Relaxed point defects in Li3Ga2N3 (P63mc)

Each is one defect in a periodic cell, named by the atoms that it adds and removes. Nearby atoms may have rearranged, and its site needn't be the most stable one. Unless it was free, the lattice is the bulk crystal's, which may come from another functional.

One N vacancy (Ga28Li42N41, charge -3), loosely relaxed in r2SCAN:
111
Lattice="6.5741 5.6933 0 8.2176 -2.8467 0 3.287 0 -16.482" pbc="T T T"
Ga 11.493 -0.891 -16.002
Ga 11.539 4.677 -16.014
Ga 8.257 -0.943 -15.913
Ga 6.527 1.822 -15.914
Ga 16.322 1.847 -15.913
Ga 9.804 1.937 -15.908
Ga 13.129 1.878 -15.884
Li 3.232 -0.032 -14.477
Li 6.56 -0.049 -14.392
Li 9.856 0.006 -14.383
Li 13.122 -0.018 -14.381
Li 8.157 2.818 -14.36
Li 11.474 2.837 -14.373
Li 14.753 2.834 -14.343
N 11.48 -0.958 -13.991
N 11.479 4.72 -13.999
N 8.214 -0.963 -13.943
N 6.53 1.852 -13.945
N 9.828 1.9 -13.94
N 13.113 1.881 -13.918
N 16.371 1.864 -13.918
Li 4.884 0.911 -13.468
Li 9.856 -1.917 -13.406
Li 8.194 0.929 -13.364
Li 11.478 0.943 -13.373
Li 9.822 3.8 -13.41
Li 13.122 3.785 -13.363
Li 14.749 0.919 -13.342
Li 8.227 -0.97 -12.016
Li 11.508 -0.974 -12.037
Li 6.522 1.849 -12.022
Li 9.843 1.91 -12.014
Li 13.126 1.887 -12
Li 8.198 4.736 -12.007
Li 11.472 4.749 -12.038
N 9.861 -1.902 -10.903
N 4.923 0.942 -10.9
N 8.212 0.944 -10.906
N 11.5 0.946 -10.902
N 6.561 3.789 -10.904
N 9.858 3.796 -10.899
N 13.147 3.795 -10.914
Ga 3.286 0.005 -10.163
Ga 6.572 -0.005 -10.169
Ga 9.863 -0.001 -10.17
Ga 13.145 -0.001 -10.164
Ga 8.207 2.849 -10.174
Ga 14.791 2.847 -10.17
Ga 11.509 2.854 -10.17
N 8.228 2.87 -8.251
N 3.307 0.013 -8.239
N 6.587 0.013 -8.242
N 9.872 0.005 -8.244
N 4.945 2.852 -8.238
N 11.535 2.854 -8.247
N 14.808 2.858 -8.249
Ga 9.874 -1.903 -7.557
Ga 4.947 0.956 -7.556
Ga 8.231 0.971 -7.585
Ga 11.517 0.951 -7.578
Ga 6.578 3.815 -7.558
Ga 9.889 3.803 -7.586
Ga 13.181 3.809 -7.559
Li 3.319 -0.002 -5.977
Li 6.604 0.031 -5.979
Li 9.872 -0.004 -6.014
Li 4.93 2.849 -5.975
Li 8.232 2.879 -6.017
Li 11.547 2.858 -6.017
Li 14.821 2.861 -5.962
N 6.615 -1.887 -5.65
N 9.873 -1.9 -5.65
N 11.511 0.95 -5.672
N 8.238 0.991 -5.69
N 9.911 3.793 -5.694
N 4.951 0.959 -5.645
N 6.586 3.823 -5.649
Li 9.889 1.904 -5.025
Li 13.151 1.9 -4.953
Li 5.022 -0.961 -4.92
Li 8.246 -0.886 -4.937
Li 3.237 1.863 -4.897
Li 6.584 1.983 -4.914
Li 8.291 4.722 -4.934
Li 11.487 0.946 -3.685
Li 4.948 0.974 -3.669
Li 8.25 1.049 -3.72
Li 9.975 3.746 -3.721
Li 6.802 -1.98 -3.5
Li 9.63 -2.044 -3.479
Li 6.606 4.049 -3.491
N 8.448 4.62 -2.854
N 8.228 -0.713 -2.838
N 5.013 -0.948 -2.71
N 13.062 1.848 -2.709
N 3.275 1.87 -2.706
N 9.902 1.904 -2.731
N 6.556 1.964 -2.706
Ga 3.302 -0.058 -1.99
Ga 6.632 0.037 -1.982
Ga 9.835 0.003 -1.983
Ga 8.257 2.878 -1.985
Ga 11.536 2.835 -1.945
Ga 4.906 2.867 -1.939
Ga 14.692 2.787 -0.765
N 3.365 -0.049 -0.048
N 6.546 0.093 -0.036
N 9.925 0.053 -0.041
N 8.221 2.725 -0.042
N 4.825 2.753 -0.012
N 11.379 2.876 -0.014

One N vacancy (Ga28Li42N41, charge +1), loosely relaxed in r2SCAN:
111
Lattice="6.5741 5.6933 0 8.2176 -2.8467 0 3.287 0 -16.482" pbc="T T T"
N 8.216 2.843 -16.48
Ga 8.224 -0.962 -15.869
Ga 11.504 -0.95 -15.85
Ga 6.58 1.891 -15.863
Ga 9.862 1.904 -15.865
Ga 13.136 1.898 -15.871
Ga 16.424 1.894 -15.864
Ga 11.515 4.753 -15.869
Li 3.287 -0.029 -14.372
Li 9.842 0.012 -14.367
Li 13.17 0.013 -14.371
Li 6.596 -0.011 -14.329
Li 8.22 2.849 -14.302
Li 14.772 2.831 -14.328
Li 11.499 2.867 -14.335
N 8.246 -0.962 -13.925
N 6.55 1.897 -13.918
N 9.868 1.877 -13.92
N 13.127 1.877 -13.925
N 16.441 1.916 -13.918
N 11.501 4.77 -13.922
Li 8.216 0.943 -13.285
Li 14.785 0.949 -13.284
Li 9.866 3.797 -13.277
Li 13.145 3.79 -13.279
Li 9.756 -1.967 -13.208
Li 5.036 0.887 -13.206
Li 11.502 1.074 -13.2
Li 8.193 -0.927 -11.956
Li 6.604 1.924 -11.951
Li 9.817 1.905 -11.951
Li 13.187 1.906 -11.953
Li 8.225 4.701 -11.951
Li 11.497 4.706 -11.953
Li 11.503 -0.954 -11.777
N 9.866 -1.896 -10.948
N 11.504 0.941 -10.95
N 4.924 0.951 -10.948
N 8.209 0.952 -10.925
N 6.581 3.799 -10.926
N 9.86 3.785 -10.927
N 13.149 3.794 -10.933
Ga 3.289 -0.021 -10.156
Ga 6.57 0.001 -10.164
Ga 9.844 0.014 -10.157
Ga 13.167 0.015 -10.157
Ga 11.508 2.845 -10.165
Ga 14.794 2.854 -10.163
Ga 8.218 2.849 -10.15
N 6.57 0.005 -8.252
N 11.507 2.845 -8.252
N 14.797 2.853 -8.251
N 3.288 0.001 -8.248
N 9.86 0.005 -8.249
N 13.15 0.004 -8.249
N 8.219 2.851 -8.242
Ga 9.862 -1.896 -7.596
Ga 4.929 0.95 -7.597
Ga 8.212 0.95 -7.595
Ga 11.504 0.948 -7.597
Ga 6.575 3.799 -7.595
Ga 9.864 3.792 -7.595
Ga 13.148 3.796 -7.601
Li 3.287 0 -6.047
Li 6.573 0 -6.047
Li 9.86 0.001 -6.048
Li 4.931 2.848 -6.049
Li 8.217 2.848 -6.049
Li 11.506 2.847 -6.047
Li 14.792 2.85 -6.047
N 9.861 -1.897 -5.677
N 8.216 0.949 -5.677
N 11.504 0.949 -5.678
N 4.93 0.95 -5.678
N 6.574 3.798 -5.677
N 9.862 3.796 -5.676
N 13.148 3.796 -5.681
Li 4.931 -0.949 -5.053
Li 8.217 -0.949 -5.053
Li 3.287 1.897 -5.055
Li 6.574 1.898 -5.054
Li 9.86 1.897 -5.054
Li 13.148 1.897 -5.055
Li 8.217 4.744 -5.053
Li 6.572 -1.898 -3.735
Li 9.862 -1.899 -3.734
Li 11.505 0.947 -3.734
Li 4.931 0.951 -3.733
Li 8.218 0.952 -3.734
Li 6.571 3.797 -3.733
Li 9.861 3.796 -3.734
N 4.933 -0.951 -2.667
N 8.219 -0.949 -2.672
N 3.288 1.897 -2.666
N 6.573 1.898 -2.665
N 9.86 1.898 -2.667
N 13.148 1.897 -2.667
N 8.218 4.746 -2.665
Ga 3.29 -0.004 -1.935
Ga 6.577 -0.007 -1.937
Ga 9.858 -0.006 -1.937
Ga 4.928 2.843 -1.933
Ga 8.215 2.843 -1.936
Ga 11.503 2.839 -1.935
Ga 14.788 2.846 -1.937
N 3.296 -0.007 -0.002
N 6.568 0 -0.006
N 9.866 -0.004 -0.006
N 11.496 2.837 -0.002
N 8.214 2.852 -0.002
N 6.57 5.681 -0.004

One N vacancy (Ga28Li42N41, charge -1), loosely relaxed in r2SCAN:
111
Lattice="6.5741 5.6933 0 8.2176 -2.8467 0 3.287 0 -16.482" pbc="T T T"
N 9.86 -0.017 -16.48
N 13.143 0 -16.475
N 14.784 2.83 -16.48
Ga 8.21 -0.96 -15.862
Ga 11.512 -0.952 -15.873
Ga 6.556 1.865 -15.856
Ga 9.84 1.889 -15.878
Ga 13.135 1.895 -15.861
Ga 16.428 1.881 -15.871
Ga 11.509 4.739 -15.871
Li 3.282 -0.01 -14.328
Li 6.571 -0.019 -14.307
Li 9.859 -0.012 -14.322
Li 13.145 -0.008 -14.311
Li 8.202 2.83 -14.31
Li 11.49 2.838 -14.322
Li 14.788 2.834 -14.318
N 8.218 -0.963 -13.919
N 11.501 -0.958 -13.926
N 6.565 1.88 -13.914
N 9.849 1.886 -13.931
N 13.139 1.891 -13.919
N 16.429 1.883 -13.928
N 11.496 4.733 -13.923
Li 9.861 -1.907 -13.317
Li 4.923 0.937 -13.314
Li 8.214 0.935 -13.31
Li 11.497 0.943 -13.318
Li 14.785 0.94 -13.309
Li 9.854 3.787 -13.321
Li 13.142 3.784 -13.312
Li 8.219 -0.959 -11.982
Li 11.503 -0.954 -11.985
Li 6.57 1.886 -11.979
Li 9.859 1.891 -11.986
Li 13.145 1.891 -11.979
Li 8.219 4.737 -11.985
Li 11.5 4.736 -11.984
N 9.863 -1.9 -10.91
N 4.931 0.946 -10.909
N 8.219 0.945 -10.91
N 11.505 0.945 -10.908
N 6.575 3.792 -10.91
N 9.862 3.793 -10.909
N 13.151 3.791 -10.907
Ga 3.29 0.003 -10.164
Ga 6.577 0.001 -10.164
Ga 9.864 0.002 -10.163
Ga 13.151 0 -10.163
Ga 8.221 2.847 -10.164
Ga 11.507 2.848 -10.165
Ga 14.799 2.848 -10.163
N 3.294 0.008 -8.239
N 6.581 0.007 -8.24
N 9.868 0.008 -8.236
N 4.934 2.85 -8.238
N 8.223 2.852 -8.24
N 11.513 2.852 -8.239
N 14.806 2.855 -8.238
Ga 9.874 -1.89 -7.579
Ga 4.936 0.946 -7.585
Ga 8.221 0.953 -7.585
Ga 11.509 0.951 -7.59
Ga 6.579 3.801 -7.59
Ga 9.864 3.802 -7.589
Ga 13.16 3.8 -7.593
Li 3.293 -0.009 -6
Li 6.586 0.001 -6.026
Li 9.862 0.016 -6.011
Li 4.945 2.85 -6.034
Li 8.215 2.859 -6.032
Li 11.511 2.851 -6.045
Li 14.813 2.855 -6.029
N 9.876 -1.887 -5.654
N 4.941 0.947 -5.665
N 8.22 0.959 -5.665
N 11.511 0.959 -5.665
N 6.577 3.799 -5.674
N 9.865 3.799 -5.674
N 13.166 3.797 -5.68
Li 3.308 1.903 -5.064
Li 4.947 -0.984 -5.013
Li 8.238 -0.939 -4.993
Li 6.58 1.905 -5.002
Li 9.837 1.933 -5.014
Li 13.175 1.906 -5.039
Li 8.207 4.734 -4.976
Li 6.602 -1.921 -3.715
Li 9.847 -1.942 -3.661
Li 5.028 0.826 -3.704
Li 8.257 0.958 -3.676
Li 11.494 1.158 -3.734
Li 6.503 3.772 -3.674
Li 9.857 3.847 -3.68
N 5.059 -1.052 -2.706
N 8.315 -0.925 -2.665
N 6.492 1.889 -2.674
N 13.179 1.931 -2.696
N 9.791 2.041 -2.697
N 8.165 4.715 -2.694
Ga 3.386 0.066 -2.019
Ga 6.6 -0.019 -1.93
Ga 10.033 0.159 -1.944
Ga 4.718 2.844 -1.949
Ga 8.157 2.892 -1.94
Ga 11.52 2.853 -1.934
Ga 14.817 2.854 -1.938
N 3.287 -0.041 -0.011
N 4.901 2.824 -0.003
N 8.195 2.836 -0.001
N 6.567 5.683 0

One N vacancy (Ga28Li42N41, charge -2, atomic moments summing to 0.7 μB), loosely relaxed in r2SCAN:
111
Lattice="6.5741 5.6933 0 8.2176 -2.8467 0 3.287 0 -16.482" pbc="T T T"
N 8.135 2.772 -16.47
N 14.744 2.823 -16.471
Ga 11.421 -0.953 -16.04
Ga 11.435 4.629 -15.995
Ga 8.215 -0.962 -15.898
Ga 6.523 1.822 -15.9
Ga 13.14 1.847 -15.877
Ga 16.383 1.826 -15.862
Ga 9.824 1.908 -15.887
Li 6.531 -0.056 -14.395
Li 3.248 -0.037 -14.379
Li 9.846 -0.018 -14.379
Li 13.105 -0.047 -14.393
Li 11.489 2.803 -14.352
Li 8.172 2.794 -14.332
Li 14.761 2.824 -14.339
N 11.471 -0.99 -14.022
N 11.466 4.703 -14.003
N 8.196 -0.972 -13.944
N 6.533 1.848 -13.944
N 9.838 1.874 -13.932
N 13.126 1.86 -13.924
N 16.392 1.855 -13.921
Li 9.836 -1.916 -13.375
Li 4.901 0.914 -13.414
Li 8.187 0.91 -13.357
Li 11.484 0.915 -13.368
Li 9.834 3.763 -13.361
Li 13.126 3.774 -13.359
Li 14.747 0.905 -13.333
Li 8.208 -0.966 -12.001
Li 11.501 -0.98 -12.033
Li 6.547 1.857 -12.005
Li 9.849 1.873 -11.998
Li 13.129 1.879 -11.994
Li 8.203 4.73 -11.994
Li 11.484 4.733 -12.026
N 9.86 -1.903 -10.918
N 4.923 0.942 -10.917
N 8.213 0.942 -10.907
N 11.5 0.939 -10.913
N 6.566 3.79 -10.914
N 9.859 3.793 -10.913
N 13.142 3.793 -10.919
Ga 3.288 0.004 -10.168
Ga 6.57 -0.003 -10.168
Ga 9.864 -0.004 -10.167
Ga 13.146 -0.002 -10.167
Ga 8.212 2.849 -10.173
Ga 11.506 2.848 -10.171
Ga 14.791 2.849 -10.171
N 3.303 0.021 -8.242
N 6.586 0.019 -8.241
N 9.875 0.016 -8.24
N 13.16 0.014 -8.238
N 8.226 2.879 -8.249
N 11.529 2.862 -8.244
N 14.807 2.869 -8.246
Ga 9.876 -1.888 -7.563
Ga 4.944 0.962 -7.564
Ga 8.23 0.979 -7.587
Ga 11.518 0.962 -7.575
Ga 6.578 3.822 -7.566
Ga 9.882 3.813 -7.586
Ga 13.174 3.816 -7.565
Li 3.316 0.013 -5.99
Li 6.6 0.038 -5.994
Li 9.875 0.015 -6.014
Li 4.935 2.857 -5.993
Li 8.232 2.887 -6.024
Li 11.539 2.872 -6.023
Li 14.823 2.879 -5.988
N 8.237 1.003 -5.689
N 11.522 0.966 -5.655
N 9.904 3.808 -5.684
N 6.61 -1.877 -5.648
N 9.876 -1.883 -5.649
N 4.949 0.969 -5.647
N 6.585 3.834 -5.648
Li 8.242 -0.87 -4.957
Li 9.892 1.92 -5.02
Li 13.166 1.92 -5
Li 8.276 4.741 -4.958
Li 5.003 -0.946 -4.938
Li 3.258 1.888 -4.921
Li 6.583 1.974 -4.941
Li 4.945 0.98 -3.681
Li 11.511 0.964 -3.674
Li 8.25 1.061 -3.735
Li 9.957 3.777 -3.718
Li 9.676 -1.988 -3.565
Li 6.786 -1.934 -3.563
Li 6.616 4.006 -3.555
N 8.234 -0.701 -2.852
N 8.403 4.664 -2.813
N 4.995 -0.932 -2.694
N 3.302 1.902 -2.691
N 9.932 1.923 -2.71
N 6.571 1.975 -2.7
N 13.184 1.925 -2.553
Ga 3.289 -0.033 -1.974
Ga 6.635 0.046 -1.982
Ga 9.834 0.009 -1.982
Ga 8.266 2.885 -1.97
Ga 4.935 2.861 -1.917
Ga 11.541 2.867 -1.922
Ga 14.697 2.76 -1.056
N 3.27 -0.066 -0.029
N 9.878 -0.003 -0.038
N 6.484 0.082 -0.046
N 8.238 2.704 -0.037

One Li vacancy (Ga28Li41N42, charge -1), loosely relaxed in r2SCAN:
111
Lattice="6.5741 5.6933 0 8.2176 -2.8467 0 3.287 0 -16.482" pbc="T T T"
N 8.216 2.843 -16.479
Ga 11.504 -0.948 -15.875
Ga 8.203 -0.94 -15.82
Ga 6.568 1.897 -15.829
Ga 9.867 1.895 -15.829
Ga 13.162 1.905 -15.82
Ga 16.436 1.903 -15.828
Ga 11.503 4.731 -15.82
Li 3.291 0.017 -14.307
Li 9.872 -0.012 -14.307
Li 13.132 -0.005 -14.306
Li 8.216 2.847 -14.273
Li 6.517 0.033 -14.218
Li 11.502 2.782 -14.217
Li 14.848 2.878 -14.218
N 11.503 -0.948 -14.008
N 8.21 -0.93 -13.9
N 6.563 1.911 -13.905
N 9.854 1.883 -13.906
N 13.168 1.894 -13.901
N 16.451 1.9 -13.904
N 11.491 4.729 -13.9
Li 8.225 0.948 -13.278
Li 14.785 0.946 -13.276
Li 9.859 3.806 -13.276
Li 13.148 3.796 -13.3
Li 10.019 -1.806 -13.113
Li 11.504 0.767 -13.114
Li 4.771 1.043 -13.109
Li 8.212 -0.966 -11.962
Li 6.579 1.878 -11.967
Li 9.873 1.912 -11.968
Li 13.135 1.911 -11.958
Li 8.199 4.749 -11.964
Li 11.526 4.749 -11.959
N 9.814 -1.922 -10.897
N 4.98 0.927 -10.893
N 8.231 0.949 -10.921
N 11.503 1.001 -10.902
N 6.564 3.784 -10.921
N 9.858 3.811 -10.921
N 13.146 3.796 -10.904
Ga 6.597 0.003 -10.166
Ga 9.916 -0.022 -10.236
Ga 13.096 -0.019 -10.235
Ga 3.286 0.067 -10.236
Ga 14.782 2.835 -10.167
Ga 8.221 2.855 -10.183
Ga 11.497 2.862 -10.168
N 3.29 0.014 -8.273
N 9.867 0 -8.273
N 13.142 0.002 -8.273
N 8.218 2.852 -8.252
N 6.587 0.002 -8.236
N 14.781 2.843 -8.236
N 11.505 2.868 -8.237
Ga 9.863 -1.896 -7.631
Ga 8.234 0.948 -7.624
Ga 4.929 0.953 -7.628
Ga 11.5 0.951 -7.633
Ga 6.563 3.785 -7.626
Ga 9.857 3.814 -7.627
Ga 13.149 3.799 -7.603
Li 3.287 0.008 -6.065
Li 6.577 0.007 -6.075
Li 9.865 0.001 -6.065
Li 4.926 2.847 -6.068
Li 8.217 2.85 -6.075
Li 14.794 2.845 -6.077
Li 11.499 2.852 -6.077
N 9.861 -1.895 -5.691
N 4.93 0.952 -5.69
N 8.224 0.952 -5.688
N 11.504 0.953 -5.693
N 6.57 3.792 -5.69
N 9.857 3.805 -5.69
N 13.148 3.799 -5.674
Li 4.931 -0.946 -5.058
Li 8.217 -0.949 -5.056
Li 3.286 1.901 -5.059
Li 6.575 1.897 -5.064
Li 9.862 1.903 -5.062
Li 13.148 1.901 -5.062
Li 8.214 4.744 -5.062
Li 6.571 -1.897 -3.731
Li 9.863 -1.898 -3.736
Li 4.924 0.956 -3.736
Li 8.219 0.954 -3.736
Li 11.51 0.958 -3.738
Li 6.572 3.787 -3.737
Li 9.86 3.801 -3.737
N 4.927 -0.949 -2.687
N 8.218 -0.949 -2.681
N 3.291 1.897 -2.688
N 6.575 1.903 -2.686
N 9.862 1.903 -2.69
N 13.144 1.897 -2.686
N 8.221 4.742 -2.69
Ga 3.284 -0.004 -1.923
Ga 6.564 0.002 -1.931
Ga 9.868 0.003 -1.931
Ga 4.929 2.844 -1.92
Ga 8.219 2.843 -1.923
Ga 11.502 2.845 -1.922
Ga 14.792 2.831 -1.931
N 3.276 -0.003 -0.001
N 6.553 0.005 -0.021
N 9.873 0.01 -0.021
N 8.223 2.838 -0.001
N 11.508 2.853 0
N 6.575 5.672 -0.021

One Ga vacancy (Ga27Li42N42, charge -3), loosely relaxed in r2SCAN:
111
Lattice="6.5741 5.6933 0 8.2176 -2.8467 0 3.287 0 -16.482" pbc="T T T"
N 13.146 0.003 -16.478
N 11.509 2.84 -16.478
N 14.786 2.84 -16.478
Ga 11.521 -0.964 -15.79
Ga 8.202 -0.948 -15.823
Ga 6.581 1.91 -15.823
Ga 9.868 1.884 -15.822
Ga 13.148 1.897 -15.787
Ga 16.441 1.917 -15.79
Ga 11.486 4.74 -15.793
Li 6.545 0.003 -14.256
Li 9.87 -0.025 -14.255
Li 8.234 2.868 -14.252
Li 3.286 0 -14.177
Li 13.172 0.004 -14.202
Li 11.496 2.821 -14.204
Li 14.773 2.866 -14.199
N 11.514 -0.968 -13.886
N 8.184 -0.933 -13.929
N 6.603 1.917 -13.929
N 9.863 1.863 -13.928
N 13.148 1.897 -13.874
N 16.444 1.917 -13.885
N 11.482 4.743 -13.889
Li 8.218 0.95 -13.288
Li 9.808 -1.861 -13.17
Li 4.984 0.976 -13.17
Li 9.858 3.737 -13.17
Li 11.516 0.855 -13.136
Li 14.866 1.006 -13.139
Li 13.06 3.833 -13.139
Li 8.13 -0.887 -11.951
Li 6.668 1.938 -11.951
Li 9.85 1.801 -11.949
Li 13.15 1.895 -11.894
Li 11.507 -1.292 -11.674
Li 4.641 -0.789 -11.676
Li 8.502 4.919 -11.681
N 9.648 -1.773 -11.082
N 5.138 1.067 -11.082
N 9.859 3.562 -11.079
N 11.541 0.903 -10.916
N 8.217 0.952 -10.927
N 14.824 0.996 -10.917
N 13.092 3.798 -10.918
Ga 13.191 -0.053 -10.234
Ga 6.531 0.047 -10.232
Ga 9.849 -0.05 -10.234
Ga 11.441 2.844 -10.232
Ga 8.277 2.867 -10.234
Ga 14.814 2.912 -10.234
N 6.577 0.007 -8.271
N 9.862 0.006 -8.272
N 4.943 2.843 -8.271
N 11.497 2.845 -8.269
N 8.222 2.851 -8.271
N 14.795 2.864 -8.27
N 3.286 0.007 -8.15
Ga 9.918 -1.924 -7.68
Ga 4.876 0.915 -7.68
Ga 11.51 0.944 -7.679
Ga 8.218 0.951 -7.669
Ga 6.577 3.803 -7.678
Ga 13.142 3.797 -7.677
Ga 9.86 3.865 -7.681
Li 3.286 0.003 -6.091
Li 6.564 0.011 -6.127
Li 9.859 -0.011 -6.128
Li 4.938 2.834 -6.133
Li 11.488 2.85 -6.132
Li 8.23 2.855 -6.127
Li 14.8 2.863 -6.13
N 9.847 -1.886 -5.677
N 11.508 0.945 -5.716
N 4.945 0.959 -5.676
N 8.218 0.952 -5.709
N 6.578 3.804 -5.715
N 9.86 3.781 -5.678
N 13.141 3.798 -5.714
Li 4.926 -0.948 -5.112
Li 8.21 -0.945 -5.117
Li 3.29 1.895 -5.113
Li 6.58 1.903 -5.118
Li 9.862 1.892 -5.12
Li 13.148 1.898 -5.141
Li 8.221 4.75 -5.11
Li 6.567 -1.904 -3.773
Li 9.855 -1.888 -3.757
Li 11.508 0.949 -3.772
Li 4.936 0.952 -3.754
Li 8.218 0.952 -3.767
Li 6.577 3.804 -3.772
Li 9.86 3.79 -3.757
N 4.93 -0.952 -2.66
N 8.218 -0.947 -2.67
N 3.289 1.903 -2.66
N 6.58 1.898 -2.663
N 9.862 1.895 -2.667
N 13.148 1.901 -2.676
N 8.215 4.742 -2.668
Ga 3.279 -0.003 -1.922
Ga 6.576 -0.011 -1.92
Ga 9.859 0 -1.918
Ga 4.935 2.85 -1.922
Ga 8.219 2.843 -1.918
Ga 11.502 2.838 -1.918
Ga 14.79 2.843 -1.923
N 3.272 0.002 -0.004
N 6.576 -0.018 -0.001
N 4.94 2.852 -0.003
N 6.572 5.69 -0.007

One interstitial N atom (Ga28Li42N43, charge +1, atomic moments summing to 1.4 μB), loosely relaxed in r2SCAN:
113
Lattice="6.5741 5.6933 0 8.2176 -2.8467 0 3.287 0 -16.482" pbc="T T T"
Ga 11.504 4.718 -16.332
Ga 8.205 -0.952 -15.868
Ga 11.499 -0.917 -15.873
Ga 6.574 1.926 -15.873
Ga 9.818 1.886 -15.897
Ga 13.192 1.901 -15.902
Ga 16.449 1.905 -15.867
Li 11.502 2.631 -14.474
Li 13.141 0.021 -14.361
N 11.507 4.458 -14.397
Li 3.332 0.038 -14.338
Li 6.527 0.036 -14.346
Li 9.853 0.005 -14.313
Li 8.23 2.866 -14.308
Li 14.793 2.858 -14.308
N 13.155 1.903 -13.952
N 8.173 -0.939 -13.945
N 11.507 -0.931 -13.939
N 6.568 1.923 -13.945
N 9.856 1.896 -13.947
N 16.478 1.915 -13.944
Li 9.857 -1.888 -13.315
N 4.929 -0.611 -13.306
Li 8.201 0.95 -13.328
Li 14.799 0.968 -13.307
Li 11.511 0.942 -13.236
Li 9.882 3.78 -13.221
Li 13.126 3.777 -13.231
Li 4.936 1.232 -13.025
Li 8.201 -0.926 -11.969
Li 9.84 1.886 -11.961
Li 13.166 1.889 -11.959
Li 8.229 4.777 -11.966
Li 11.404 -0.934 -11.93
Li 6.686 1.954 -11.938
Li 4.929 -0.894 -11.542
N 9.845 -1.865 -10.92
N 4.928 1.009 -10.854
N 8.227 0.984 -10.915
N 11.499 0.961 -10.931
N 14.8 0.976 -10.924
N 9.857 3.82 -10.886
N 13.148 3.812 -10.887
Ga 9.851 0.032 -10.156
Ga 13.155 0.029 -10.156
Ga 14.785 2.873 -10.164
Ga 3.244 0.063 -10.131
Ga 6.616 0.062 -10.135
Ga 11.504 2.825 -10.146
Ga 8.23 2.896 -10.148
N 3.281 0.031 -8.226
N 6.583 0.03 -8.229
N 9.864 0.026 -8.242
N 13.15 0.037 -8.236
N 8.215 2.875 -8.234
N 11.5 2.868 -8.235
N 14.795 2.874 -8.244
Ga 9.851 -1.871 -7.591
Ga 4.931 0.982 -7.602
Ga 8.226 0.976 -7.592
Ga 11.506 0.97 -7.591
Ga 6.573 3.824 -7.595
Ga 9.858 3.819 -7.594
Ga 13.147 3.814 -7.604
Li 3.286 0.028 -6.062
Li 6.573 0.023 -6.067
Li 4.932 2.872 -6.051
Li 11.502 2.866 -6.055
Li 14.785 2.866 -6.052
Li 9.863 0.023 -6.043
Li 8.219 2.868 -6.05
N 6.569 -1.876 -5.686
N 9.857 -1.875 -5.673
N 4.932 0.974 -5.685
N 8.22 0.968 -5.679
N 11.504 0.969 -5.676
N 6.576 3.818 -5.674
N 9.86 3.819 -5.676
Li 4.926 -0.924 -5.077
Li 8.21 -0.938 -5.074
Li 3.291 1.916 -5.057
Li 6.579 1.916 -5.067
Li 9.861 1.916 -5.052
Li 13.144 1.918 -5.057
Li 8.218 4.765 -5.077
Li 6.545 -1.865 -3.776
Li 9.857 -1.868 -3.758
Li 8.214 0.919 -3.775
Li 4.958 0.978 -3.774
Li 11.501 0.964 -3.76
Li 6.561 3.808 -3.757
Li 9.874 3.809 -3.756
N 4.939 -0.943 -2.714
N 8.211 -0.928 -2.71
N 3.294 1.918 -2.713
N 6.56 1.892 -2.722
N 9.872 1.891 -2.721
N 13.136 1.91 -2.713
N 8.216 4.753 -2.641
Ga 3.329 0.031 -2.013
Ga 6.566 0.001 -1.968
Ga 9.863 0.001 -1.971
Ga 8.213 2.785 -2.028
Ga 4.93 2.858 -1.973
Ga 11.501 2.853 -1.971
Ga 14.746 2.88 -2.013
N 8.201 -2.817 -0.075
N 3.303 0.025 -0.076
N 8.214 2.782 -0.106
N 6.554 -0.007 -0.038
N 9.863 0.003 -0.042
N 11.522 2.849 -0.043
N 4.923 2.857 -0.045
